Relaxed structures: YOI on WTe2

In the stack, the two sheets are strained by up to about 3% to share a cell.

The stack (I22O22Te32W16Y22), relaxed in r2SCAN+rVV10:
114
Lattice="12.5838 0 0 3.825 13.6228 0 0 0 27.4888" pbc="T T F"
Te 10.643 0.569 6.991
Te 1.444 1.421 6.989
Te 4.829 2.271 6.987
Te 8.215 3.122 6.985
Te 11.601 3.973 6.984
Te 2.404 4.825 6.984
Te 5.788 5.679 6.984
Te 9.173 6.532 6.985
Te 12.557 7.385 6.987
Te 3.359 8.236 6.988
Te 6.743 9.087 6.992
Te 10.13 9.937 6.994
Te 13.514 10.786 6.995
Te 4.317 11.636 6.995
Te 7.7 12.487 6.994
Te 11.085 13.34 6.992
W 3.385 0.846 8.797
W 6.77 1.701 8.796
W 10.155 2.555 8.796
W 0.958 3.406 8.795
W 4.345 4.254 8.793
W 7.731 5.102 8.79
W 11.117 5.951 8.788
W 1.917 6.804 8.79
W 5.301 7.657 8.795
W 8.685 8.511 8.799
W 12.07 9.363 8.805
W 2.872 10.214 8.805
W 6.257 11.064 8.808
W 9.642 11.915 8.804
W 13.027 12.766 8.803
W 3.826 13.617 8.798
Te 10.643 0.579 10.604
Te 1.44 1.428 10.601
Te 4.823 2.276 10.604
Te 8.21 3.126 10.608
Te 11.601 3.977 10.609
Te 2.408 4.829 10.605
Te 5.796 5.676 10.6
Te 9.18 6.524 10.595
Te 12.561 7.371 10.598
Te 3.357 8.223 10.604
Te 6.741 9.077 10.613
Te 10.127 9.932 10.619
Te 13.515 10.786 10.622
Te 4.316 11.641 10.62
Te 7.702 12.495 10.616
Te 11.085 13.349 10.609
I 2.212 0.783 14.522
I 5.995 2.026 14.516
I 9.765 3.265 14.51
I 13.532 4.502 14.511
I 4.72 5.743 14.52
I 8.502 6.987 14.526
I 12.29 8.23 14.525
I 3.49 9.467 14.517
I 7.268 10.699 14.512
I 11.047 11.929 14.515
I 14.833 13.165 14.521
Y 8.491 0.789 16.417
Y 12.27 2.028 16.417
Y 3.467 3.266 16.418
Y 7.247 4.504 16.418
Y 11.027 5.742 16.417
Y 2.223 6.981 16.417
Y 6.003 8.221 16.417
Y 9.782 9.46 16.417
Y 13.561 10.697 16.417
Y 4.757 11.934 16.417
Y 8.536 13.173 16.417
O 0.31 0.17 17.502
O 6.602 0.17 17.486
O 4.091 1.409 17.503
O 10.381 1.409 17.486
O 1.577 2.648 17.485
O 7.87 2.647 17.504
O 5.357 3.885 17.484
O 11.648 3.885 17.503
O 2.844 5.124 17.504
O 9.137 5.123 17.486
O 6.624 6.361 17.502
O 12.916 6.362 17.485
O 4.113 7.6 17.485
O 10.404 7.6 17.502
O 7.891 8.839 17.487
O 14.184 8.838 17.503
O 5.379 10.078 17.503
O 11.671 10.078 17.487
O 9.159 11.316 17.502
O 15.451 11.316 17.488
O 6.648 12.554 17.488
O 12.939 12.554 17.503
Y 2.2 0.789 18.571
Y 5.979 2.027 18.572
Y 9.759 3.266 18.573
Y 13.538 4.505 18.573
Y 4.735 5.743 18.572
Y 8.514 6.982 18.571
Y 12.294 8.22 18.571
Y 3.49 9.458 18.572
Y 7.269 10.697 18.573
Y 11.049 11.935 18.572
Y 14.829 13.173 18.572
I 8.491 0.79 20.474
I 12.271 2.028 20.474
I 3.467 3.266 20.474
I 7.246 4.505 20.474
I 11.026 5.743 20.474
I 2.222 6.981 20.474
I 6.002 8.219 20.474
I 9.782 9.458 20.474
I 13.561 10.697 20.475
I 4.757 11.936 20.474
I 8.537 13.174 20.475
